Relaxed structures: amorphous SiO2/HfO2 with an oxide layer of 50% Nb and 50% Pa

Each slab has the added oxide between SiO2 below and HfO2 above. Learned potentials melted, quenched and relaxed it. DFT then relaxed only its middle, for up to 12 steps.

A slab (Hf24Nb4O116Pa4Si24), relaxed in r2SCAN:
172
Lattice="10.5 0 0 0 10.5 0 0 0 30" pbc="T T F"
O 2.996 5.014 5.099
O 5.246 6.572 5.44
O 5.366 3.873 5.5
Si 4.455 5.193 5.802
O 7.318 8.254 6.034
O 0.257 4.085 6.063
O 7.016 1.911 6.239
Si 1.819 4.564 6.167
O 10.146 8.079 6.388
Si 5.887 7.631 6.524
O 3.101 0.407 6.62
O 2.465 3.141 6.688
Si 5.922 2.995 6.76
O 1.563 6.036 6.83
O 4.772 8.794 6.777
Si 8.675 8.676 6.872
O 8.685 10.321 6.921
O 2.119 8.527 7.206
Si 8.118 1.306 7.273
Si 0.922 7.451 7.269
Si 3.167 1.871 7.368
O 9.255 2.443 7.384
Si 3.418 9.474 7.353
O 4.739 2.2 7.516
Si 10.026 3.853 7.517
O 4.248 5.209 7.46
O 6.521 4.073 7.851
O 9.201 5.213 7.917
O 6.17 6.789 7.898
O 8.483 7.932 8.298
Si 5.619 5.339 8.37
O 7.323 1.287 8.687
O 0.644 3.569 8.671
O 2.486 1.594 8.823
Si 9.276 6.598 8.816
O 0.328 7.123 8.762
O 3.622 9.763 8.956
Si 2.813 0.351 9.813
O 5.226 5.279 9.93
O 2.603 4.779 9.952
Si 1.23 3.913 10.157
O 8.646 6.222 10.237
Si 7.091 1.41 10.283
O 1.409 0.05 10.594
O 5.748 2.269 10.555
O 6.841 10.383 10.797
O 0.293 4.948 10.933
Si 3.917 5.091 10.888
O 3.836 0.632 11.015
O 8.186 2.198 11.239
O 1.293 2.607 11.168
Si 9.493 5.683 11.506
O 3.942 3.682 11.727
Si 1.117 1.118 11.806
O 6.678 7.66 11.912
Si 5.222 2.777 11.999
O 3.937 6.212 12.046
Nb 6.54 9.296 12.324
O 8.69 4.605 12.366
O 9.889 6.961 12.372
O 10.19 0.844 12.466
Si 3.829 0.412 12.627
Si 8.019 3.171 12.577
O 6.431 3.505 12.766
O 4.668 9.568 12.943
O 2.266 0.83 13.006
O 4.724 1.685 13.137
O 1.892 7.234 13.288
O 8.092 9.814 13.28
Si 0.318 7.502 13.564
O 0.175 9.1 13.61
Si 9.615 10.307 13.603
Nb 3.431 6.321 13.944
O 8.505 2.575 13.998
O 3.228 4.533 14.262
O 10.36 6.8 14.948
O 4.837 6.942 14.947
O 9.558 0.498 15.073
Pa 2.935 2.596 15.229
O 0.948 2.75 15.248
Si 8.46 1.657 15.333
O 3.881 0.571 15.355
O 7.021 0.914 15.508
O 2.53 6.886 15.882
O 4.864 2.763 16.318
O 0.714 9.161 16.479
O 8.917 2.442 16.684
O 5.56 8.879 16.674
Pa 5.368 0.396 16.762
O 7.397 4.795 16.893
Pa 0.517 7.012 16.942
Hf 4.226 7.361 16.9
O 2.112 1.378 17.018
O 2.397 3.977 16.963
O 10.312 4.952 17.241
Hf 0.489 2.977 17.253
Nb 5.987 3.833 17.546
O 4.744 5.336 17.472
O 8.944 7.36 17.552
O 3.058 9.03 17.697
Nb 1.324 10.333 17.752
O 6.632 1.902 17.892
O 10.386 1.13 18.146
Hf 8.625 5.282 18.489
O 2.18 6.484 18.544
Hf 8.448 1.665 18.742
Pa 3.049 4.657 18.911
O 1.536 3.103 19.145
O 4.705 7.346 19.112
O 0.114 9.325 19.06
O 8.027 10.226 19.141
O 4.64 3.247 19.168
O 9.514 3.425 19.191
O 5.19 10.302 19.182
O 7.019 4.08 19.258
O 10.199 6.606 19.392
Hf 8.753 8.303 19.465
O 2.245 0.147 19.614
O 7.512 6.58 19.586
Hf 3.621 9.076 19.669
O 7.404 1.773 20.555
Hf 5.899 6.984 20.711
Hf 5.895 3.175 20.811
Hf 0.379 3.393 20.75
O 1.909 4.936 20.85
Hf 6.411 10.461 20.776
Hf 0.884 6.66 20.946
O 2.016 8.374 20.858
O 7.198 8.598 20.875
Hf 0.771 10.054 20.859
O 10.386 1.442 21.176
O 5.097 5.088 21.174
O 4.972 1.492 21.311
O 9.903 5.044 21.322
O 9.922 8.479 21.264
O 4.753 8.643 21.302
O 2.99 3.267 22.875
O 8.241 3.266 22.867
O 3.002 6.777 22.872
O 8.253 6.777 22.863
O 2.989 10.289 22.877
O 8.24 10.289 22.866
O 0.27 3.272 23.073
O 5.519 3.272 23.072
O 0.281 6.776 23.063
O 5.529 6.777 23.06
O 0.27 10.279 23.073
O 5.518 10.279 23.072
Hf 9.666 5.024 23.349
Hf 9.666 8.526 23.348
Hf 4.402 1.526 23.363
Hf 9.653 1.525 23.356
Hf 4.414 5.025 23.354
Hf 4.413 8.527 23.356
Hf 7.003 6.775 24.448
Hf 1.745 3.272 24.463
Hf 6.997 3.272 24.456
Hf 1.751 6.774 24.456
Hf 1.744 10.277 24.464
Hf 6.997 10.278 24.455
O 3.04 1.528 24.844
O 8.29 1.527 24.835
O 3.048 5.025 24.827
O 8.298 5.024 24.818
O 3.047 8.528 24.828
O 8.299 8.529 24.817
O 0.596 1.525 24.886
O 5.848 1.527 24.884
O 0.607 5.028 24.88
O 5.858 5.03 24.876
O 0.606 8.522 24.879
O 5.859 8.523 24.878

A slab (Hf24Nb4O116Pa4Si24), relaxed in r2SCAN:
172
Lattice="10.5 0 0 0 10.5 0 0 0 30" pbc="T T F"
O 10.183 8.895 5.293
O 0.717 1.18 5.516
O 10.373 3.712 5.641
O 9.416 6.224 5.564
O 7.665 4.291 5.913
O 4.187 0.811 6.011
Si 0.645 10.102 5.988
O 5.076 3.48 6.056
Si 9.2 7.764 6.059
O 7.568 8.087 6.112
O 2.205 9.547 6.144
O 2.51 2.918 6.192
Si 9.216 4.729 6.217
Si 0.905 2.618 6.318
O 4.89 8.663 6.466
Si 3.995 2.358 6.585
O 5.842 6.102 6.623
Si 6.223 4.49 6.661
Si 3.746 9.859 6.684
Si 6.169 7.696 6.921
O 10.27 10.38 7.321
O 9.73 7.758 7.593
O 9.373 4.705 7.848
O 0.59 2.769 7.938
O 4.166 2.169 8.205
O 6.368 3.982 8.189
Si 9.988 9.17 8.335
O 3.679 10.112 8.304
O 6.127 0.39 8.486
O 6.428 7.874 8.545
Si 10.389 3.931 8.86
Si 4.596 0.791 8.967
O 0.977 9.071 8.955
O 8.571 9.499 9.012
O 0.94 5.014 9.375
Si 7.387 10.497 9.417
O 8.302 1.249 9.741
Si 6.817 4.483 9.685
O 8.085 5.498 9.8
O 9.805 3.274 10.208
Si 6.248 8.169 10.165
O 2.095 7.128 10.28
O 5.533 5.093 10.425
O 9.961 7.391 10.44
Si 0.908 8.229 10.385
O 4.495 1.043 10.534
Si 1.781 5.571 10.611
O 6.563 9.717 10.563
O 7.201 3.274 10.7
Si 8.563 2.427 10.752
O 3.063 4.622 10.755
O 4.799 7.796 10.799
Si 8.642 6.559 10.91
O 7.352 7.474 11.096
Si 4.465 4.615 11.535
O 0.97 9.193 11.674
Si 4.407 1.514 12.082
O 1.08 5.616 12.077
O 8.827 1.857 12.24
O 4.677 3.131 12.156
O 8.864 5.859 12.343
Si 4.489 7.496 12.368
O 2.936 1.082 12.587
O 4.469 5.856 12.638
O 2.999 7.909 12.872
O 5.468 0.637 12.979
O 5.45 8.437 13.259
Pa 1.924 9.958 13.504
Nb 8.411 2.458 13.989
Si 8.822 5.687 13.953
Pa 1.672 6.322 13.967
Si 5.465 9.872 14.044
O 6.628 2.854 14.249
O 9.257 4.094 14.167
O 2.113 4.303 14.379
O 0.84 0.776 14.582
O 7.409 5.987 14.607
O 10.031 6.522 14.673
O 1.331 8.408 14.782
O 4 10.036 14.866
O 6.74 9.835 15.005
O 8.864 1.327 15.282
O 4.228 2.789 15.51
Si 5.852 2.834 15.714
O 2.823 6.329 15.707
Nb 2.549 4.086 16.221
O 5.234 7.206 16.323
O 6.001 1.385 16.401
Hf 0.191 1.097 16.491
O 6.421 4.076 16.523
O 2.044 2.299 16.632
Hf 6.88 6.019 16.558
Hf 3.827 1.022 16.652
O 7.862 7.944 16.744
O 9.471 9.88 16.779
Pa 3.539 8.052 16.901
Hf 7.263 10.01 16.933
O 9.887 2.869 16.986
O 1.044 4.797 16.963
O 2.137 10.342 16.968
O 8.81 5.556 17.05
Pa 9.898 7.637 17.062
O 5.08 9.764 17.282
O 3.978 4.507 17.478
O 1.465 8.037 17.614
Nb 9.907 4.286 18.175
O 3.948 1.344 18.628
O 6.951 0.812 18.716
O 0.244 0.942 18.66
O 6.432 5.978 18.698
O 3.734 6.763 18.724
O 10.362 6.193 18.759
O 6.913 8.82 18.94
Hf 1.343 9.773 18.902
O 10.029 8.701 19.056
O 3.379 9.258 19.08
Nb 4.692 4.965 19.161
Hf 5.302 10.072 19.355
O 8.67 3.27 19.458
O 0.651 3.7 19.492
O 5.633 3.399 19.821
O 3.248 4.141 20.067
Hf 7.181 2.1 20.183
Hf 10.46 2.067 20.327
Hf 6.765 7.309 20.267
Hf 3.625 2.267 20.393
Hf 0.045 7.271 20.443
Hf 3.315 7.692 20.504
O 1.535 8.779 20.641
O 1.83 1.223 20.77
O 5.185 8.643 20.77
O 5.276 1.01 20.883
O 8.773 1.06 20.937
O 5.086 6.123 20.866
O 1.77 6.304 20.93
O 8.622 6.616 20.864
O 3.473 2.221 22.541
O 6.973 2.218 22.542
O 10.479 2.223 22.543
O 3.472 7.47 22.54
O 6.976 7.467 22.538
O 10.484 7.473 22.541
O 3.47 4.943 22.738
O 6.972 4.941 22.735
O 10.473 4.943 22.735
O 3.474 10.193 22.741
O 6.973 10.191 22.735
O 10.475 10.193 22.74
Hf 1.724 0.808 23.028
Hf 5.223 0.807 23.026
Hf 8.723 0.805 23.027
Hf 1.722 6.06 23.024
Hf 5.221 6.055 23.02
Hf 8.722 6.055 23.022
Hf 3.469 3.47 24.127
Hf 6.97 3.469 24.127
Hf 10.473 3.472 24.127
Hf 3.474 8.719 24.127
Hf 6.973 8.717 24.125
Hf 10.476 8.721 24.129
O 1.723 2.179 24.5
O 5.221 2.174 24.5
O 8.719 2.174 24.498
O 5.222 4.615 24.548
O 8.721 4.616 24.549
O 1.723 7.427 24.5
O 5.224 7.422 24.494
O 8.724 7.424 24.494
O 1.719 4.621 24.553
O 1.725 9.869 24.557
O 5.225 9.864 24.552
O 8.722 9.865 24.552

A slab (Hf24Nb4O116Pa4Si24), relaxed in r2SCAN:
172
Lattice="10.5 0 0 0 10.5 0 0 0 30" pbc="T T F"
O 1.71 0.561 5.29
O 2.025 3.406 5.417
O 8.828 3.955 5.729
O 2.77 6.049 5.68
O 9.518 6.581 5.67
O 4.935 7.755 5.793
O 2.35 8.626 5.798
O 10.242 9.147 5.764
Si 1.447 2 6.011
O 10.325 1.927 6.133
Si 1.227 9.735 6.133
O 7.623 1.511 6.238
Si 3.375 7.465 6.248
O 7.717 8.217 6.344
Si 2.111 4.739 6.394
Si 8.882 2.516 6.505
Si 9.522 5.212 6.512
Si 9.323 7.994 6.452
Si 6.15 8.318 6.764
O 0.576 4.932 6.892
O 5.924 9.937 6.857
Si 6.875 0.625 7.405
O 2.175 1.933 7.468
O 3.033 4.495 7.689
O 1.116 10.161 7.723
O 8.635 5.38 7.88
O 3.365 7.484 7.873
O 9.944 7.774 7.958
O 8.842 2.826 8.103
O 5.944 7.46 8.144
O 8.086 10.448 8.25
O 5.98 1.523 8.397
Si 1.67 0.915 8.62
Si 8.258 4.146 8.855
Si 4.543 7.228 8.963
O 6.67 3.954 9.078
Si 3.257 4.434 9.269
O 0.654 1.925 9.471
Si 5.738 2.681 9.527
Si 10.309 8.107 9.537
O 4.197 3.139 9.603
O 4.173 5.748 9.588
O 2.585 0.188 9.729
Si 8.35 10.296 9.809
O 1.774 4.284 9.94
O 9.743 9.561 9.914
O 9.456 4.12 10.005
O 1.355 8.335 10.042
Si 0.424 3.37 10.232
O 4.614 8.152 10.248
O 7.143 9.438 10.487
O 8.476 1.192 10.598
O 9.593 7.067 10.581
Si 1.966 9.649 10.836
O 6.189 2.245 11.036
Si 7.469 1.607 11.8
O 0.391 3.203 11.843
Si 4.255 8.15 11.827
O 0.963 10.448 11.834
O 3.107 9.26 11.89
Si 9.103 6.99 12.134
Si 6.975 9.294 12.102
O 8.32 5.635 12.486
O 3.771 6.82 12.545
O 8.16 8.3 12.583
O 5.579 8.693 12.59
O 7.117 0.301 12.687
O 8.367 2.617 12.712
Si 10.011 2.823 13.126
O 2.861 1.426 13.16
Si 1.456 0.574 13.259
O 10.232 7.276 13.282
O 0.185 1.5 13.726
O 3.127 4.11 13.698
O 5.915 5.593 13.812
O 5.644 2.789 13.922
Pa 7.597 4.465 14.208
O 9.735 3.905 14.284
Nb 3.886 2.54 14.363
O 1.719 10 14.435
Pa 4.005 5.903 14.474
Nb 9.371 8.011 14.859
O 9.325 9.828 15.055
O 7.765 7.078 15.237
O 2.712 7.105 15.383
O 4.317 0.827 15.695
O 2.329 2.266 15.815
O 7.289 1.046 15.905
O 4.391 3.922 15.952
O 10.413 7.239 16.109
Hf 2.342 0.147 16.178
O 7.679 4.315 16.197
O 1.494 4.89 16.535
O 5.218 6.245 16.624
O 0.526 0.835 16.702
O 5.686 9.17 16.733
Hf 9.047 0.405 16.807
Nb 5.82 0.497 16.865
Hf 1.617 6.856 17.05
Hf 6.78 7.456 17.025
O 2.018 8.899 17.179
O 9.284 2.487 17.315
Pa 0.984 3.088 17.295
O 8.433 8.839 17.302
Nb 4.507 4.604 17.661
Hf 8.193 4.028 18.193
O 3.214 6.081 18.282
O 7.603 6.085 18.307
O 7.343 0.432 18.379
O 2.641 0.513 18.378
O 5.161 1.461 18.424
O 3.161 3.418 18.399
O 6.07 4.05 18.454
O 10.028 4.82 18.531
O 0.683 7.457 18.928
O 9.985 10.331 18.864
O 6.431 8.163 19.121
Hf 1.5 9.416 19.1
Hf 8.171 9.227 19.272
O 0.894 2.508 19.43
O 8.296 2.594 19.805
Pa 3.407 1.72 19.967
O 2.942 8.475 20.022
Hf 6.523 1.501 20.124
Hf 10.101 6.144 20.085
Hf 9.989 1.4 20.243
Hf 6.845 6.513 20.208
Hf 3.087 6.584 20.238
O 8.709 7.674 20.372
O 4.968 2.81 20.599
O 4.936 5.829 20.571
O 1.291 0.207 20.719
O 4.948 0.238 20.706
O 8.335 5.183 20.692
O 1.423 5.492 20.728
O 8.227 0.162 20.764
O 3.136 1.357 22.36
O 6.636 1.364 22.366
O 10.13 1.361 22.355
O 3.144 6.605 22.356
O 6.651 6.612 22.36
O 10.135 6.607 22.351
O 3.143 9.33 22.548
O 10.137 9.333 22.545
O 3.141 4.078 22.556
O 6.64 4.085 22.563
O 10.14 4.079 22.552
O 6.641 9.334 22.555
Hf 1.39 5.191 22.838
Hf 4.891 5.196 22.845
Hf 8.393 5.2 22.842
Hf 1.389 10.445 22.834
Hf 4.891 10.448 22.846
Hf 8.389 10.452 22.84
Hf 3.137 2.607 23.948
Hf 10.136 2.608 23.944
Hf 3.142 7.859 23.939
Hf 6.646 7.862 23.944
Hf 10.141 7.861 23.934
Hf 6.638 2.614 23.952
O 1.381 1.311 24.309
O 4.884 1.314 24.322
O 8.389 1.319 24.318
O 1.39 6.564 24.304
O 4.896 6.565 24.315
O 8.401 6.568 24.317
O 1.388 3.755 24.372
O 4.885 3.757 24.376
O 8.39 3.762 24.373
O 1.392 9.005 24.359
O 4.891 9.005 24.368
O 8.394 9.012 24.366

A slab (Hf24Nb4O116Pa4Si24), relaxed in r2SCAN:
172
Lattice="10.5 0 0 0 10.5 0 0 0 30" pbc="T T F"
O 8.546 9.016 5.245
O 9.991 1.163 5.442
O 8.214 6.169 5.474
O 1.482 3.083 5.87
O 9.409 3.753 5.887
Si 7.879 7.685 6.008
Si 9.007 10.452 5.996
O 6.736 4.058 6.071
O 7.59 0.715 6.213
Si 10.462 2.546 6.231
O 2.165 5.665 6.154
O 6.249 7.796 6.163
Si 8.198 4.75 6.317
O 4.088 3.887 6.491
O 3.49 7.952 6.457
Si 2.477 4.132 6.638
O 5.176 10.099 6.679
Si 4.969 8.501 6.901
Si 5.566 3.624 7.119
Si 2.273 7.023 7.052
O 0.841 7.789 7.101
Si 6.334 0.602 7.231
O 9.816 9.944 7.321
O 5.664 2.043 7.432
O 8.616 7.689 7.446
O 10.492 2.224 7.813
Si 10.016 8.405 7.822
O 8.33 4.993 7.934
O 2.137 4.033 8.223
O 5.89 4.426 8.518
O 4.992 8.235 8.49
O 6.987 0.029 8.597
O 2.608 6.528 8.577
Si 7.31 4.896 9.198
Si 0.085 1.738 9.316
Si 1.987 5.206 9.329
O 1.423 0.87 9.417
O 10.382 8.11 9.354
O 2.756 9.242 9.537
O 9.174 1.073 9.62
Si 4.18 8.522 9.848
O 0.44 5.332 9.882
Si 7.874 0.196 9.955
O 8.468 4.098 10.104
O 6.745 5.916 10.348
O 8.425 9.258 10.394
O 0.302 2.872 10.461
Si 1.921 10.272 10.469
O 2.933 4.889 10.593
Si 9.972 4.262 10.671
O 3.838 7.278 10.779
Si 9.888 8.685 10.78
O 5.015 9.512 10.835
O 0.584 9.717 11.202
O 7.207 0.862 11.252
O 2.921 0.36 11.617
Si 3.485 5.993 11.646
Si 6.459 5.584 11.947
O 9.709 7.695 12.005
O 6.905 4.022 12.216
Si 4.288 10.135 12.153
O 9.956 4.362 12.313
O 4.879 5.628 12.357
O 2.185 6.267 12.632
O 3.043 3.26 12.689
Si 6.939 0.391 12.806
O 5.314 0.57 12.941
O 7.372 6.498 12.899
O 7.469 9.399 13.105
O 3.869 8.954 13.2
Pa 1.403 3.243 13.427
O 10.371 1.756 13.542
Pa 8.194 3.547 13.741
Hf 8.637 7.867 13.651
O 7.571 1.541 13.769
Si 1.514 6.496 14.099
O 1.72 10.008 14.187
O 10.469 6.757 14.379
Si 2.995 9.129 14.544
O 9.602 9.437 14.624
O 6.781 4.81 14.806
Nb 0.123 0.357 14.918
O 1.987 5.149 14.932
O 2.447 7.603 14.921
O 1.937 2.039 15.134
O 9.458 3.799 15.346
O 8.281 6.875 15.844
O 3.817 9.666 15.824
O 6.654 9.613 15.977
O 9.558 1.223 16.218
O 4.873 7.156 16.208
O 4.595 4.745 16.603
Pa 6.562 5.505 16.64
O 1.248 0.079 16.674
O 7.06 3.124 16.724
Pa 3.049 6.086 16.752
Nb 2.395 1.688 16.934
Nb 5.351 9.109 16.932
O 4.192 2.128 16.988
O 0.344 8.215 17.012
Nb 9.782 6.754 17.06
Hf 9.02 2.807 17.168
O 0.824 5.619 17.506
O 1.245 2.925 17.672
O 8.532 4.985 17.861
Hf 5.889 2.161 18.095
O 6.31 7.736 18.087
O 3.075 7.9 18.139
O 5.294 0.084 18.331
O 7.767 1.323 18.342
Hf 1.226 9.495 18.449
O 2.655 0.51 18.595
O 3.067 4.677 18.59
O 8.936 7.492 18.624
O 6.184 4.151 19.06
O 9.687 2.989 19.177
Hf 1.131 4.166 19.346
O 10.242 10.356 19.387
O 0.974 7.785 19.653
O 4.756 2.239 19.9
Hf 8.196 4.284 19.889
Hf 4.001 0.325 20.046
Hf 8.611 0.716 20.019
Hf 6.368 7.748 19.989
Hf 3.127 7.586 20.134
Hf 4.189 4.278 20.172
O 10.101 5.354 20.17
O 4.852 6.313 20.151
O 4.83 8.973 20.304
Hf 9.765 7.26 20.358
O 2.234 2.977 20.514
O 7.635 6.18 20.637
O 2.401 9.531 20.602
O 7.633 9.453 20.559
O 7.652 2.478 20.705
O 2.322 5.779 20.678
O 3.595 0.73 22.253
O 8.847 0.732 22.262
O 3.594 4.234 22.255
O 8.844 4.235 22.262
O 3.596 7.732 22.253
O 8.847 7.731 22.26
O 1.066 4.236 22.45
O 1.068 0.737 22.453
O 6.32 0.739 22.452
O 6.319 4.238 22.453
O 1.069 7.736 22.452
O 6.32 7.738 22.454
Hf 2.182 2.487 22.737
Hf 7.434 2.488 22.744
Hf 2.183 5.986 22.738
Hf 7.434 5.987 22.746
Hf 2.184 9.486 22.738
Hf 7.435 9.488 22.745
Hf 4.847 0.736 23.838
Hf 10.099 0.736 23.845
Hf 4.847 4.236 23.839
Hf 10.099 4.236 23.844
Hf 4.847 7.736 23.84
Hf 10.099 7.736 23.844
O 3.552 2.485 24.208
O 8.804 2.488 24.217
O 3.554 5.988 24.209
O 8.805 5.988 24.22
O 3.554 9.484 24.211
O 8.806 9.484 24.219
O 0.745 2.487 24.266
O 5.993 2.487 24.266
O 0.747 5.985 24.264
O 5.994 5.986 24.267
O 0.746 9.487 24.265
O 5.994 9.489 24.266

A slab (Hf24Nb4O116Pa4Si24), relaxed in r2SCAN:
172
Lattice="10.5 0 0 0 10.5 0 0 0 30" pbc="T T F"
O 1.194 2.421 5.248
O 9.444 0.815 5.607
O 1.853 4.984 5.63
O 3.773 2.955 5.673
O 1.628 7.661 5.726
O 5.391 8.342 5.882
O 7.312 9.922 5.907
O 5.031 0.62 6.022
Si 2.246 3.444 5.966
O 3.962 6.274 5.952
O 1.341 10.381 6.027
Si 0.433 1.247 6.07
O 9.752 8.802 6.196
Si 2.404 6.354 6.321
O 6.418 5.698 6.453
Si 0.856 8.887 6.464
Si 5.823 9.786 6.495
Si 8.786 10.09 6.459
Si 4.861 2.137 6.58
O 6.269 3.005 6.592
Si 5.295 6.881 6.595
Si 6.443 4.4 7.445
O 0.125 1.775 7.573
O 2.088 3.343 7.565
O 2.34 6.485 7.95
O 4.353 1.982 8.131
O 1.108 8.76 8.062
O 5.719 9.681 8.124
O 8.699 10.322 8.075
O 5.27 7.155 8.197
O 5.158 4.375 8.441
O 7.704 4.504 8.476
Si 0.986 2.712 8.553
Si 1.553 7.498 8.963
Si 5.941 8.342 9.053
O 0.121 3.906 9.2
Si 4.798 3.017 9.294
O 7.52 8.335 9.372
Si 8.982 4.072 9.461
Si 8.259 9.797 9.509
O 1.522 1.734 9.745
O 8.684 2.537 9.847
O 0.373 6.749 9.762
O 6.122 2.651 10.094
O 2.565 8.065 10.091
O 7.292 0.353 10.277
O 3.667 2.839 10.441
O 5.129 8.528 10.423
O 9.555 9.636 10.419
Si 7.426 1.918 10.636
O 8.961 5.195 10.634
O 3.408 0.02 10.654
Si 2.76 1.506 10.752
Si 3.644 8.919 10.923
Si 10.1 6.262 11.106
O 9.401 7.506 11.841
Si 9.543 9.113 11.947
O 7.65 2.326 12.174
O 0.591 5.578 12.209
O 2.434 1.611 12.36
O 3.609 8.46 12.48
O 0.424 9.728 12.506
O 8.226 9.658 12.784
O 10.154 3.243 13.04
Si 0.478 4.588 13.484
O 2.003 4.067 13.889
Nb 2.5 2.27 14.104
Pa 8.351 2.826 14.084
Si 3.658 8.142 14.065
Si 7.93 10.381 14.208
O 6.968 1.167 14.36
O 10.211 8.08 14.394
Hf 0.764 9.786 14.429
O 9.372 0.667 14.525
O 3.494 6.574 14.516
O 6.941 4.332 14.673
O 10.21 5.087 14.799
O 5.01 8.707 14.793
O 2.495 9.012 14.755
O 4.1 2.147 14.914
O 7.993 6.752 14.984
O 1.323 1.241 15.105
O 7.62 9.319 15.38
Si 7.118 5.59 15.685
Nb 9.159 7.949 15.887
O 9.688 2.858 16.026
O 5.745 6.354 16.14
Nb 3.581 5.65 16.241
O 10.376 9.685 16.343
O 1.886 4.944 16.503
Nb 10.024 1.085 16.704
Pa 5.777 8.65 16.727
O 4.457 4.111 16.797
Hf 10.403 4.873 16.877
O 8.069 5.029 16.914
O 5.715 0.223 17.018
Hf 4.749 2.09 16.97
O 10.098 6.843 17.003
O 8.383 0.718 17.302
O 3.054 1.289 17.4
O 3.528 7.032 17.489
O 7.69 7.985 17.49
O 6.777 2.715 17.694
O 0.409 1.313 18.326
O 9.954 3.855 18.613
O 3.58 9.373 18.79
Pa 7.532 4.191 18.924
O 1.1 6.116 18.919
Hf 2.286 0.472 19.024
O 6.184 6.052 18.998
O 6.095 9.14 19.024
O 1.037 9.248 18.994
Pa 7.093 0.744 19.095
O 4.998 2.022 19.148
Hf 2.326 7.673 19.107
O 8.654 5.823 19.578
Hf 7.613 7.677 19.573
O 8.569 9.711 19.613
O 2.167 2.393 19.844
O 8.425 2.228 19.908
Hf 0.125 2.546 20.143
Hf 10.447 6.006 20.529
O 3.759 7.463 20.508
O 3.664 4.428 20.6
Hf 5.019 5.804 20.642
Hf 4.728 9.326 20.577
Hf 10.279 9.328 20.595
O 3.451 0.414 20.816
Hf 3.978 2.485 20.763
O 9.143 7.673 20.902
O 6.206 0.428 21.003
O 0.621 0.646 20.956
O 6.396 4.242 20.974
O 1.139 7.677 21.024
O 0.649 4.206 21.104
O 6.26 7.676 21.102
O 5.041 2.403 22.703
O 10.291 2.404 22.701
O 5.04 5.906 22.702
O 10.29 5.906 22.7
O 5.04 9.404 22.7
O 10.29 9.406 22.7
O 2.319 2.397 22.897
O 7.569 2.399 22.898
O 2.318 5.896 22.897
O 7.569 5.896 22.899
O 2.318 9.397 22.897
O 7.568 9.397 22.896
Hf 1.205 0.647 23.186
Hf 6.455 0.647 23.185
Hf 1.206 4.147 23.185
Hf 6.456 4.149 23.186
Hf 1.206 7.647 23.183
Hf 6.456 7.647 23.185
Hf 3.791 2.396 24.287
Hf 9.042 2.398 24.287
Hf 3.791 5.897 24.286
Hf 9.042 5.897 24.285
Hf 3.792 9.396 24.285
Hf 9.042 9.397 24.286
O 2.646 0.646 24.711
O 5.087 0.649 24.657
O 7.896 0.647 24.71
O 10.337 0.652 24.659
O 2.646 4.146 24.712
O 7.896 4.147 24.714
O 5.086 4.151 24.658
O 10.337 4.153 24.655
O 2.646 7.646 24.709
O 7.897 7.647 24.711
O 5.087 7.652 24.658
O 10.337 7.652 24.656
